Relaxed structures from a DFT study of Sb on Ga's site at the I1 stacking fault on (0001) in GaN (P63mc)

They can include metastable forms and reference structures, such as a clean host or a free molecule. Learned potentials proposed many of the starting structures, and made any amorphous part.

A guest at one site (Ga107N108Sb), relaxed in r2SCAN:
216
Lattice="9.551 -5.5143 0 0 11.0286 0 -1.5918 0.9191 23.3344" pbc="T T T"
Ga 4.774 -2.751 -0.001
Ga 7.958 -2.752 0.004
Ga -0.001 0.004 0.001
Ga 3.182 0.005 -0.002
Ga 6.366 0.003 -0.001
Ga 9.55 0.006 0.003
Ga 1.591 2.763 0
Ga 4.773 2.763 -0.002
Ga 7.959 2.762 0.004
Ga 3.182 5.521 0.004
Ga 6.366 5.52 0.003
Ga 1.59 8.278 -0.001
N 3.182 -0.001 1.95
N 6.366 -0.002 1.949
N 4.773 2.757 1.948
N 1.59 8.271 1.949
N 4.774 8.27 1.949
N 7.958 -2.758 1.952
N 1.591 2.757 1.951
N 7.959 2.756 1.953
N -0.001 5.514 1.951
N 3.181 5.513 1.952
N 6.366 5.513 1.952
N -0.001 11.027 1.951
Ga 4.774 -0.921 2.585
Ga 7.959 -0.92 2.586
Ga -0.001 1.836 2.586
Ga 3.183 1.836 2.585
Ga 6.365 1.836 2.582
Ga 1.59 4.594 2.588
Ga 4.773 4.593 2.586
Ga 7.958 4.593 2.588
Ga 0 7.35 2.587
Ga 3.181 7.351 2.585
Ga 6.366 7.351 2.583
Ga 1.591 10.107 2.586
N 4.776 -0.929 4.536
N 7.962 -0.926 4.535
N -0.002 1.831 4.536
N 3.183 1.831 4.536
N 6.365 1.83 4.53
N 1.59 4.589 4.537
N 4.77 4.588 4.535
N 7.956 4.586 4.538
N 0.001 7.342 4.536
N 3.18 7.343 4.535
N 6.367 7.345 4.531
N 1.591 10.101 4.538
Ga 7.956 -2.764 5.17
Ga 3.184 -0.008 5.169
Ga 6.37 -0.006 5.166
Ga 7.958 2.743 5.166
Ga 1.591 2.751 5.169
Ga 4.776 2.75 5.17
Ga 0 5.506 5.177
Ga 3.181 5.506 5.177
Ga 6.361 5.508 5.166
Ga 1.591 8.261 5.174
Ga 4.774 8.257 5.167
Ga -0.002 11.02 5.17
N 7.953 -2.768 7.12
N 3.188 -0.015 7.121
N 6.377 -0.011 7.112
N 1.591 2.746 7.118
N 4.779 2.746 7.12
N 7.957 2.73 7.113
N 0.002 5.5 7.13
N 3.178 5.5 7.129
N 6.355 5.503 7.113
N 4.774 8.244 7.113
N 1.591 8.254 7.125
N -0.007 11.014 7.122
Ga 4.794 -0.946 7.729
Ga -0.005 1.83 7.745
Ga 3.186 1.83 7.745
Ga 7.938 4.568 7.729
Ga 1.591 10.093 7.748
Ga 7.961 -0.932 7.765
Ga 6.365 1.82 7.763
Ga 1.591 4.58 7.769
Ga 4.771 4.582 7.765
Ga -0.002 7.338 7.768
Ga 3.183 7.338 7.768
Ga 6.367 7.335 7.763
N 4.817 -0.965 9.663
N 7.969 -0.936 9.717
N -0.006 1.828 9.696
N 3.187 1.828 9.696
N 6.358 1.813 9.718
N 7.915 4.55 9.663
N 1.591 4.569 9.728
N 4.763 4.578 9.717
N -0.001 7.337 9.724
N 3.182 7.337 9.724
N 6.374 7.327 9.718
N 1.591 10.1 9.703
Ga 3.234 -0.029 10.255
Ga 1.59 2.723 10.335
Ga -0.053 10.999 10.255
Ga 7.96 -2.772 10.357
Ga 6.374 -0.025 10.353
Ga 4.772 2.742 10.357
Ga 7.948 2.735 10.353
Ga 0.003 5.497 10.363
Ga 3.178 5.497 10.363
Ga 6.358 5.489 10.353
Ga 4.784 8.249 10.353
Ga 1.591 8.264 10.357
N 3.419 -0.063 12.158
N -0.239 10.965 12.157
N 7.958 -2.76 12.317
N 6.422 -0.019 12.31
N 1.591 2.702 12.326
N 7.943 2.728 12.312
N 4.774 2.754 12.317
N 0.02 5.493 12.32
N 3.161 5.493 12.32
N 6.31 5.495 12.31
N 4.789 8.242 12.312
N 1.591 8.278 12.315
Ga 3.213 -1.848 12.948
Ga 4.859 0.92 12.947
Ga 7.873 6.434 12.947
Ga -0.032 9.18 12.948
Ga 6.368 -1.844 12.962
Sb 1.59 0.694 13.045
Ga 7.984 0.903 12.963
Ga -0.009 3.665 12.982
Ga 3.19 3.665 12.982
Ga 6.364 3.67 12.962
Ga 1.591 6.436 12.966
Ga 4.748 6.417 12.964
N 7.957 -4.584 14.91
N 3.191 -1.806 14.914
N 6.371 -1.826 14.918
N 4.776 0.93 14.91
N 7.96 0.937 14.917
N 0 3.701 14.932
N 3.181 3.701 14.932
N 6.361 3.688 14.918
N 1.591 6.459 14.92
N 4.773 6.451 14.917
N -0.01 9.223 14.914
N 1.591 1.011 15.264
Ga 4.777 -2.74 15.56
Ga 7.961 -2.746 15.567
Ga -0.025 0.016 15.632
Ga 3.207 0.016 15.633
Ga 6.371 0.013 15.56
Ga 4.771 2.769 15.567
Ga 7.956 2.774 15.56
Ga -0.004 5.543 15.567
Ga 3.185 5.543 15.567
Ga 6.361 5.527 15.56
Ga 1.591 8.304 15.551
Ga 1.591 2.852 15.665
N 4.776 -2.742 17.514
N 7.96 -2.741 17.52
N 6.369 0.016 17.513
N 4.772 2.773 17.52
N 7.956 2.773 17.514
N -0.004 5.538 17.518
N 3.185 5.538 17.518
N 6.363 5.531 17.513
N 1.591 8.293 17.51
N 3.206 0.006 17.569
N 1.591 2.825 17.602
N -0.024 11.035 17.569
Ga 1.591 0.947 18.141
Ga 7.945 -4.576 18.177
Ga 3.185 -1.832 18.172
Ga 6.365 -1.822 18.155
Ga 4.787 0.938 18.177
Ga 7.956 0.938 18.156
Ga -0.016 3.711 18.188
Ga 3.197 3.711 18.188
Ga 6.367 3.693 18.155
Ga 1.591 6.454 18.154
Ga 4.776 6.453 18.156
Ga -0.004 9.196 18.172
N 7.952 -4.58 20.122
N 3.182 -1.832 20.119
N 6.364 -1.825 20.108
N 1.59 0.933 20.106
N 4.78 0.935 20.122
N 7.957 0.932 20.108
N -0.011 3.694 20.131
N 3.192 3.694 20.132
N 6.368 3.69 20.108
N 1.59 6.445 20.107
N 4.775 6.447 20.108
N -0.001 9.197 20.119
Ga 0.001 0.013 20.743
Ga 3.18 0.013 20.743
Ga 1.59 2.769 20.744
Ga 4.776 -2.746 20.75
Ga 7.952 -2.744 20.758
Ga 6.369 0.011 20.751
Ga 4.781 2.771 20.758
Ga 7.957 2.768 20.75
Ga -0.002 5.532 20.754
Ga 3.183 5.532 20.754
Ga 6.364 5.525 20.752
Ga 1.59 8.28 20.754
N 4.776 -2.752 22.7
N 7.956 -2.751 22.705
N -0.002 0.006 22.696
N 3.182 0.006 22.696
N 6.368 0.005 22.7
N 1.59 2.763 22.697
N 4.776 2.763 22.705
N 7.957 2.763 22.699
N -0.001 5.523 22.702
N 3.182 5.524 22.702
N 6.365 5.519 22.701
N 1.59 8.277 22.702

A guest at one site (Ga107N108Sb), relaxed in r2SCAN:
216
Lattice="9.551 -5.5143 0 0 11.0286 0 -1.5918 0.9191 23.3344" pbc="T T T"
Ga 0 0.001 -0.002
Ga 3.182 0.001 -0.002
Ga 1.591 2.757 -0.002
N 4.774 -2.756 1.947
N 7.959 -2.757 1.947
N -0.001 0.001 1.948
N 3.182 0.001 1.948
N 6.365 0 1.947
N 1.591 2.757 1.948
N 4.773 2.757 1.947
N 7.957 2.758 1.947
N -0.001 5.515 1.947
N 3.182 5.515 1.947
N 6.366 5.515 1.947
N 1.591 8.273 1.947
Ga 6.366 -3.675 2.586
Ga 1.591 -0.918 2.59
Ga 4.774 -0.918 2.589
Ga 7.958 -0.919 2.586
Ga -0.001 1.839 2.589
Ga 3.182 1.838 2.59
Ga 6.366 1.839 2.587
Ga 1.591 4.596 2.588
Ga 4.774 4.596 2.586
Ga 7.958 4.596 2.588
Ga -0.001 7.353 2.586
Ga 3.182 7.353 2.587
N 6.367 -3.676 4.536
N 1.591 -0.918 4.541
N 4.774 -0.918 4.54
N 7.958 -0.919 4.536
N -0.001 1.838 4.54
N 3.182 1.838 4.541
N 6.365 1.839 4.537
N 1.591 4.595 4.54
N 4.774 4.595 4.536
N 7.958 4.596 4.54
N -0.001 7.354 4.536
N 3.182 7.354 4.537
Ga 7.958 -2.757 5.178
Ga -0.001 0.001 5.183
Ga 3.182 0.001 5.183
Ga 6.368 0.001 5.177
Ga 1.59 2.757 5.183
Ga 4.774 2.758 5.179
Ga 7.957 2.756 5.177
Ga -0.002 5.516 5.177
Ga 3.183 5.516 5.177
Ga 6.365 5.515 5.177
Ga 1.59 8.272 5.179
Ga 4.775 8.271 5.177
N 7.958 -2.757 7.129
N -0.002 0 7.136
N 3.183 0 7.136
N 6.37 0.001 7.127
N 1.59 2.759 7.136
N 4.774 2.758 7.129
N 7.956 2.754 7.127
N -0.003 5.518 7.127
N 3.184 5.518 7.127
N 6.362 5.515 7.127
N 1.59 8.272 7.129
N 4.776 8.269 7.127
Ga 6.368 -3.677 7.77
Ga 4.781 -0.922 7.763
Ga 7.961 -0.919 7.77
Ga -0.003 1.84 7.776
Ga 3.184 1.84 7.776
Ga 6.364 1.837 7.77
Ga 1.59 4.604 7.763
Ga 4.772 4.595 7.77
Ga 7.951 4.592 7.763
Ga -0.002 7.356 7.77
Ga 3.183 7.356 7.77
Ga 1.59 10.108 7.776
N 4.792 -0.929 9.707
N 7.966 -0.92 9.723
N -0.006 1.842 9.732
N 3.188 1.842 9.732
N 6.36 1.833 9.723
N 1.591 4.617 9.707
N 4.767 4.594 9.723
N 7.94 4.585 9.707
N 6.372 7.347 9.723
N -0.003 7.361 9.723
N 3.184 7.361 9.723
N 1.591 10.104 9.732
Ga 4.783 -2.761 10.36
Ga 7.957 -2.756 10.368
Ga 3.206 -0.013 10.357
Ga 6.375 -0.004 10.36
Ga 1.591 2.785 10.357
Ga 4.775 2.758 10.368
Ga 7.949 2.753 10.36
Ga -0.001 5.525 10.36
Ga 3.182 5.525 10.36
Ga 6.358 5.51 10.36
Ga 1.591 8.271 10.368
Ga -0.025 11.016 10.357
N 7.964 -2.76 12.33
N 3.438 -0.147 12.329
N 6.419 -0.016 12.314
N 7.917 2.721 12.314
N 4.768 2.754 12.33
N 1.591 3.053 12.329
N 6.314 5.498 12.314
N -0.013 5.569 12.314
N 3.194 5.569 12.314
N 4.815 8.235 12.314
N 1.591 8.279 12.33
N -0.256 10.882 12.329
Sb 1.591 0.92 12.653
Ga 6.367 -1.838 12.963
Ga 4.87 0.918 12.984
Ga 7.958 0.92 12.97
Ga 6.365 3.676 12.963
Ga -0.048 3.761 12.984
Ga 3.229 3.761 12.984
Ga 1.591 6.435 12.963
Ga 4.774 6.434 12.97
Ga 7.862 6.432 12.984
Ga -0.051 9.109 12.984
Ga 3.232 9.109 12.984
N 1.591 0.92 14.816
N 6.363 -1.836 14.921
N 4.791 0.926 14.93
N 7.958 0.92 14.928
N -0.015 3.688 14.93
N 3.197 3.688 14.93
N 6.369 3.679 14.921
N 1.591 6.43 14.921
N 4.774 6.434 14.928
N 7.941 6.441 14.93
N -0.004 9.173 14.93
N 3.185 9.173 14.93
Ga 3.195 -0.007 15.523
Ga 1.591 2.772 15.523
Ga -0.014 11.022 15.523
Ga 4.782 -2.761 15.572
Ga 7.951 -2.752 15.567
Ga 6.374 -0.004 15.572
Ga 4.781 2.762 15.567
Ga 7.95 2.753 15.572
Ga -0.001 5.524 15.572
Ga 3.183 5.524 15.572
Ga 6.358 5.511 15.572
Ga 1.591 8.264 15.567
N 4.777 -2.757 17.52
N 7.956 -2.756 17.516
N 0.004 0.003 17.48
N 3.178 0.003 17.48
N 6.367 -0.001 17.52
N 1.591 2.752 17.48
N 4.776 2.759 17.516
N 7.956 2.758 17.52
N 0 5.517 17.52
N 3.181 5.517 17.52
N 6.365 5.513 17.52
N 1.591 8.27 17.516
Ga 7.962 -4.596 18.144
Ga 3.181 -1.833 18.144
Ga 1.591 0.92 18.135
Ga 4.77 0.919 18.144
Ga 0.002 3.674 18.144
Ga 3.179 3.674 18.144
Ga 0 9.195 18.144
Ga 6.367 -1.838 18.16
Ga 7.958 0.92 18.159
Ga 6.365 3.676 18.16
Ga 1.591 6.435 18.16
Ga 4.774 6.434 18.159
N 7.961 -4.596 20.096
N 3.182 -1.834 20.096
N 6.367 -1.838 20.107
N 1.59 0.92 20.088
N 4.772 0.918 20.096
N 7.958 0.92 20.107
N 0.001 3.675 20.096
N 3.18 3.675 20.096
N 6.365 3.676 20.107
N 1.591 6.435 20.107
N 4.774 6.434 20.107
N -0.001 9.194 20.096
Ga 4.773 -2.755 20.742
Ga 7.961 -2.758 20.739
Ga 0 0.002 20.739
Ga 3.181 0.002 20.738
Ga 6.364 0.001 20.742
Ga 1.59 2.756 20.739
Ga 4.772 2.756 20.739
Ga 7.96 2.759 20.742
Ga -0.001 5.513 20.742
Ga 3.182 5.513 20.742
Ga 6.368 5.516 20.742
Ga 1.591 8.275 20.739
N 4.773 -2.756 22.692
N 7.959 -2.757 22.69
N 0 0.002 22.689
N 3.181 0.001 22.689
N 6.365 0.001 22.692
N 1.59 2.757 22.689
N 4.773 2.757 22.69
N 7.959 2.758 22.692
N -0.001 5.513 22.692
N 3.182 5.514 22.692
N 6.367 5.516 22.692
N 1.59 8.273 22.69
Ga 3.182 -1.836 23.332
Ga 6.367 -1.838 23.33
Ga 4.773 0.92 23.332
Ga 7.958 0.92 23.331
Ga 3.182 3.676 23.332
Ga 6.366 3.677 23.33
Ga 1.59 6.434 23.33
Ga 4.774 6.434 23.331
Ga -0.001 9.192 23.332

A guest at one site (Ga107N108Sb), relaxed in r2SCAN:
216
Lattice="9.551 -5.5143 0 0 11.0286 0 -1.5918 0.9191 23.3344" pbc="T T T"
N 7.971 -2.761 1.943
N 0 0 1.931
N 3.191 -0.01 1.939
N 6.383 -0.009 1.925
N 1.603 2.751 1.946
N 4.788 2.755 1.939
N 7.976 2.755 1.932
N 0.01 5.506 1.943
N 3.183 5.515 1.931
N 6.383 5.515 1.93
N 1.599 8.258 1.93
N 4.786 8.258 1.932
Ga 6.38 -3.68 2.58
Ga 4.795 -0.933 2.556
Ga 7.97 -0.925 2.582
Ga 0.01 1.832 2.582
Ga 3.198 1.83 2.574
Ga 6.389 1.828 2.556
Ga 1.602 4.59 2.582
Ga 4.784 4.609 2.551
Ga 7.966 4.59 2.579
Ga 0.01 7.344 2.58
Ga 3.192 7.349 2.579
Ga 1.584 10.095 2.551
N 6.389 -3.677 4.53
N 4.807 -0.941 4.498
N 7.973 -0.927 4.534
N 0.02 1.83 4.54
N 3.217 1.819 4.538
N 6.402 1.822 4.498
N 1.608 4.582 4.54
N 4.786 4.631 4.487
N 7.965 4.587 4.533
N 0.012 7.335 4.53
N 3.194 7.352 4.533
N 1.566 10.083 4.488
Ga 3.182 -0.068 5.082
Ga 4.834 2.793 5.082
Ga 4.793 -2.766 5.172
Ga 7.976 -2.761 5.177
Ga 6.376 -0.005 5.161
Ga 1.62 2.741 5.158
Ga 7.976 2.747 5.172
Ga 0.012 5.501 5.177
Ga 3.197 5.514 5.171
Ga 6.381 5.516 5.173
Ga 1.597 8.259 5.173
Ga 0.007 11.018 5.171
N 3.126 -0.281 6.977
N 4.991 2.948 6.976
N 7.99 -2.749 7.133
N 6.361 0.004 7.122
N 1.627 2.737 7.14
N 8.002 2.749 7.128
N 0.008 5.483 7.133
N 3.193 5.512 7.13
N 6.417 5.562 7.126
N 1.576 8.205 7.126
N 4.804 8.238 7.128
N 0.007 11.022 7.13
Ga 6.401 -3.66 7.78
Ga 4.775 -0.958 7.758
Ga 7.958 -0.918 7.773
Sb 3.37 1.73 7.835
Ga 0.004 1.824 7.791
Ga 6.401 1.858 7.758
Ga 1.606 4.599 7.791
Ga 7.965 4.59 7.767
Ga 4.826 4.674 7.764
Ga 0.003 7.315 7.779
Ga 3.192 7.35 7.767
Ga 1.549 10.027 7.764
N 6.357 -3.665 9.734
N 4.746 -0.91 9.725
N 7.938 -0.907 9.728
N -0.019 1.85 9.743
N 6.345 1.86 9.724
N 1.572 4.605 9.743
N 4.771 4.603 9.725
N 7.954 4.603 9.725
N -0.014 7.356 9.734
N 3.174 7.353 9.725
N 1.583 10.109 9.725
N 3.109 1.881 10.025
Ga 7.938 -2.742 10.378
Ga -0.007 0.006 10.372
Ga 3.16 -0.013 10.438
Ga 6.341 0.015 10.358
Ga 4.775 2.784 10.438
Ga 7.947 2.768 10.369
Ga -0.023 5.526 10.378
Ga 3.175 5.517 10.372
Ga 6.365 5.524 10.371
Ga 1.582 8.268 10.371
Ga 4.761 8.276 10.369
Ga 1.518 2.8 10.467
N 7.94 -2.744 12.331
N -0.008 0.009 12.326
N 6.348 0.011 12.319
N 7.949 2.769 12.325
N -0.021 5.524 12.331
N 3.172 5.517 12.326
N 6.362 5.523 12.326
N 1.581 8.272 12.326
N 4.76 8.274 12.325
N 3.168 -0.014 12.377
N 1.543 2.785 12.407
N 4.78 2.777 12.377
Ga 7.95 -4.583 12.97
Ga 6.346 -1.828 12.967
Ga 1.576 0.93 12.989
Ga 4.763 0.926 12.984
Ga 7.94 0.932 12.967
Ga -0.04 3.699 13.009
Ga 3.167 3.685 12.989
Ga 6.37 3.693 12.99
Ga 1.577 6.435 12.97
Ga 4.766 6.436 12.968
Ga -0.007 9.197 12.968
Ga 3.171 9.179 12.99
N 7.951 -4.588 14.922
N 6.354 -1.831 14.92
N 1.581 0.924 14.937
N 4.767 0.924 14.932
N 7.947 0.927 14.92
N 3.174 3.683 14.937
N 6.365 3.686 14.936
N 1.581 6.437 14.922
N 4.767 6.437 14.92
N -0.007 9.196 14.92
N 3.174 9.188 14.936
N -0.022 3.689 14.95
Ga 7.942 -2.752 15.569
Ga 3.174 0.002 15.564
Ga 6.359 0.005 15.563
Ga 1.579 2.765 15.565
Ga 4.769 2.764 15.564
Ga 7.954 2.763 15.564
Ga -0.013 5.526 15.569
Ga 3.175 5.521 15.564
Ga 6.36 5.523 15.564
Ga 1.581 8.273 15.564
Ga 4.768 8.273 15.564
Ga -0.01 11.033 15.564
N 4.772 -2.755 17.513
N 7.951 -2.755 17.516
N 3.179 0.002 17.514
N 6.363 0.002 17.513
N 1.586 2.761 17.516
N 4.771 2.76 17.514
N 7.956 2.76 17.513
N -0.005 5.52 17.516
N 3.179 5.519 17.514
N 6.363 5.519 17.514
N 1.585 8.273 17.514
N -0.007 11.031 17.514
Ga 3.179 -1.836 18.147
Ga 1.587 0.922 18.149
Ga 4.771 0.922 18.149
Ga -0.006 3.68 18.149
Ga 3.179 3.679 18.149
Ga 6.363 3.679 18.147
Ga 7.955 -4.593 18.152
Ga 6.362 -1.835 18.151
Ga 7.954 0.922 18.151
Ga 1.587 6.436 18.152
Ga 4.771 6.436 18.151
Ga -0.005 9.193 18.151
N 7.96 -4.594 20.101
N 3.184 -1.838 20.097
N 6.367 -1.838 20.099
N 1.591 0.919 20.1
N 4.776 0.919 20.099
N 7.959 0.919 20.099
N 0 3.676 20.099
N 3.183 3.677 20.1
N 6.368 3.676 20.097
N 1.591 6.433 20.101
N 4.775 6.434 20.099
N -0.001 9.191 20.099
Ga 4.776 -2.757 20.734
Ga 7.96 -2.756 20.736
Ga 0 0 20.737
Ga 3.183 -0.001 20.734
Ga 6.368 -0.001 20.735
Ga 1.592 2.757 20.736
Ga 4.776 2.758 20.734
Ga 7.959 2.756 20.734
Ga -0.001 5.513 20.736
Ga 3.184 5.514 20.737
Ga 6.368 5.514 20.732
Ga 1.592 8.272 20.732
N 4.783 -2.758 22.683
N 7.965 -2.757 22.686
N 3.188 -0.004 22.684
N 6.375 -0.004 22.684
N 1.596 2.755 22.687
N 4.781 2.756 22.684
N 7.964 2.751 22.683
N 0.003 5.51 22.686
N 3.188 5.513 22.687
N 6.372 5.511 22.68
N 1.597 8.269 22.68
N 0.003 11.026 22.687
Ga 6.373 -1.84 23.326
Ga -1.591 0.919 23.318
Ga 1.597 0.915 23.321
Ga 4.783 0.915 23.313
Ga 0.005 3.673 23.327
Ga 3.189 3.674 23.321
Ga 6.376 3.675 23.318
Ga -1.587 6.429 23.326
Ga 1.593 6.433 23.318
Ga 4.784 6.433 23.317
Ga 0.005 9.183 23.317
Ga 3.189 9.184 23.318

A guest at one site (Ga107N108Sb), relaxed in r2SCAN:
216
Lattice="9.551 -5.5143 0 0 11.0286 0 -1.5918 0.9191 23.3344" pbc="T T T"
N 7.941 -2.757 1.931
N 3.174 -0.008 1.938
N 6.366 0.002 1.929
N 1.578 2.757 1.938
N 4.763 2.753 1.945
N 7.945 2.755 1.941
N -0.017 5.517 1.928
N 3.182 5.517 1.93
N 6.356 5.508 1.941
N 1.58 8.26 1.931
N 4.766 8.26 1.928
N -0.017 11.022 1.924
Ga 4.782 -0.931 2.55
Ga 1.582 4.611 2.55
Ga 7.951 -0.922 2.577
Ga -0.023 1.83 2.555
Ga 3.168 1.832 2.573
Ga 6.356 1.834 2.58
Ga 4.763 4.592 2.58
Ga 7.947 4.591 2.58
Ga 6.356 7.346 2.578
Ga -0.014 7.35 2.578
Ga 3.174 7.351 2.577
Ga 1.57 10.098 2.554
N 4.8 -0.944 4.486
N 7.952 -0.926 4.531
N -0.037 1.824 4.496
N 3.149 1.821 4.537
N 6.346 1.832 4.539
N 1.58 4.633 4.486
N 4.757 4.584 4.539
N 7.944 4.589 4.533
N 6.354 7.337 4.529
N -0.023 7.353 4.529
N 3.172 7.354 4.532
N 1.558 10.09 4.496
Ga 3.184 -0.066 5.081
Ga 1.532 2.795 5.081
Ga 7.941 -2.765 5.171
Ga 6.359 -0.009 5.17
Ga 4.746 2.743 5.157
Ga 7.94 2.756 5.176
Ga -0.015 5.518 5.171
Ga 3.169 5.516 5.17
Ga 6.354 5.503 5.176
Ga 1.573 8.264 5.171
Ga 4.769 8.261 5.171
Ga -0.01 11.026 5.16
N 3.24 -0.279 6.976
N 1.375 2.95 6.975
N 7.915 -2.763 7.127
N 0.004 0.005 7.12
N 6.359 -0.004 7.129
N 4.739 2.739 7.139
N 7.927 2.768 7.131
N 3.173 5.514 7.129
N 6.358 5.485 7.131
N -0.051 5.564 7.124
N 1.562 8.24 7.127
N 4.79 8.207 7.124
Ga 4.817 -1 7.763
Ga 7.951 -0.923 7.766
Sb 2.995 1.732 7.834
Ga 6.362 1.826 7.79
Ga -0.035 1.86 7.756
Ga 4.76 4.601 7.79
Ga 7.959 4.598 7.771
Ga 1.54 4.676 7.763
Ga 6.362 7.317 7.778
Ga -0.035 7.37 7.778
Ga 3.174 7.352 7.766
Ga 1.591 10.072 7.756
N 6.38 -3.671 9.733
N 1.62 -0.908 9.723
N 4.782 -0.917 9.724
N 7.963 -0.909 9.723
N 0.021 1.861 9.723
N 6.385 1.852 9.741
N 1.594 4.605 9.724
N 4.794 4.608 9.741
N 7.979 4.61 9.727
N 0.008 7.365 9.733
N 3.191 7.355 9.723
N 3.256 1.883 10.024
Ga 4.783 -2.758 10.37
Ga 7.969 -2.745 10.368
Ga 0.025 0.017 10.357
Ga 3.206 -0.011 10.436
Ga 6.373 0.007 10.37
Ga 1.591 2.786 10.436
Ga 7.979 2.774 10.376
Ga 0 5.526 10.37
Ga 3.19 5.519 10.37
Ga 6.389 5.528 10.376
Ga 1.605 8.278 10.368
Ga 4.848 2.802 10.465
N 4.785 -2.755 12.324
N 7.967 -2.743 12.324
N 0.018 0.013 12.317
N 6.374 0.01 12.325
N 7.977 2.773 12.33
N 0.004 5.525 12.324
N 3.194 5.519 12.325
N 6.387 5.526 12.33
N 1.605 8.276 12.324
N 3.197 -0.012 12.376
N 1.586 2.779 12.376
N 4.823 2.787 12.405
Ga 7.977 -4.58 12.966
Ga 6.373 -1.83 12.967
Ga 1.603 0.928 12.983
Ga 4.79 0.931 12.988
Ga 7.966 0.933 12.968
Ga -0.005 3.695 12.988
Ga 3.199 3.687 12.987
Ga 6.406 3.701 13.007
Ga 1.6 6.438 12.967
Ga 4.789 6.437 12.968
Ga 0.02 9.203 12.966
Ga 3.195 9.181 12.988
N 7.97 -4.585 14.919
N 3.192 -1.839 14.934
N 6.373 -1.831 14.919
N 1.599 0.926 14.931
N 4.785 0.925 14.935
N 7.966 0.929 14.92
N 0.001 3.688 14.934
N 3.191 3.685 14.935
N 6.388 3.691 14.949
N 1.598 6.439 14.919
N 4.785 6.438 14.92
N 0.012 9.199 14.919
Ga 4.785 -2.753 15.563
Ga 7.963 -2.749 15.563
Ga 0.007 0.007 15.562
Ga 3.191 0.004 15.563
Ga 6.376 0.006 15.563
Ga 1.597 2.766 15.563
Ga 4.787 2.767 15.563
Ga 7.975 2.764 15.567
Ga 0.005 5.525 15.563
Ga 3.191 5.523 15.562
Ga 6.379 5.529 15.567
Ga 1.598 8.275 15.563
N 4.78 -2.753 17.512
N 7.962 -2.753 17.512
N 0.002 0.005 17.512
N 3.187 0.004 17.513
N 6.372 0.004 17.512
N 1.594 2.762 17.513
N 4.78 2.763 17.513
N 7.966 2.761 17.515
N 0.004 5.52 17.512
N 3.187 5.521 17.512
N 6.372 5.523 17.515
N 1.594 8.275 17.512
Ga 3.187 -1.834 18.147
Ga 6.37 -1.834 18.149
Ga 1.595 0.924 18.148
Ga 4.779 0.924 18.147
Ga 0.002 3.681 18.148
Ga 3.186 3.681 18.147
Ga 6.371 3.682 18.146
Ga 1.595 6.438 18.15
Ga 4.778 6.438 18.15
Ga 0.004 9.195 18.15
Ga 7.963 -4.59 18.151
Ga 7.963 0.923 18.15
N 7.958 -4.593 20.1
N 3.183 -1.836 20.096
N 6.366 -1.837 20.097
N 1.591 0.921 20.098
N 4.774 0.922 20.097
N 7.958 0.921 20.099
N -0.001 3.679 20.098
N 3.182 3.678 20.097
N 6.366 3.679 20.096
N 1.591 6.435 20.099
N 4.773 6.435 20.098
N -0.001 9.193 20.098
Ga 4.774 -2.757 20.733
Ga 7.957 -2.754 20.734
Ga -0.001 0.002 20.735
Ga 3.182 0.002 20.734
Ga 6.365 0.002 20.731
Ga 1.59 2.759 20.735
Ga 4.774 2.76 20.733
Ga 7.956 2.76 20.733
Ga -0.002 5.516 20.736
Ga 3.182 5.515 20.735
Ga 6.364 5.515 20.733
Ga 1.59 8.273 20.731
N 7.952 -2.756 22.684
N 3.179 -0.001 22.685
N 6.361 -0.001 22.678
N 1.586 2.757 22.686
N 4.768 2.759 22.684
N 7.95 2.758 22.681
N -0.006 5.515 22.686
N 3.179 5.512 22.685
N 6.358 5.512 22.682
N 1.586 8.271 22.678
N 4.769 8.267 22.681
N -0.006 11.027 22.684
Ga 6.357 -1.837 23.317
Ga 1.586 0.917 23.32
Ga 4.773 0.921 23.316
Ga 7.949 0.921 23.316
Ga -0.007 3.676 23.32
Ga 3.177 3.675 23.325
Ga 6.359 3.676 23.324
Ga 1.589 6.435 23.317
Ga 4.769 6.431 23.324
Ga 7.949 6.431 23.313
Ga -0.007 9.186 23.317
Ga 3.177 9.186 23.316
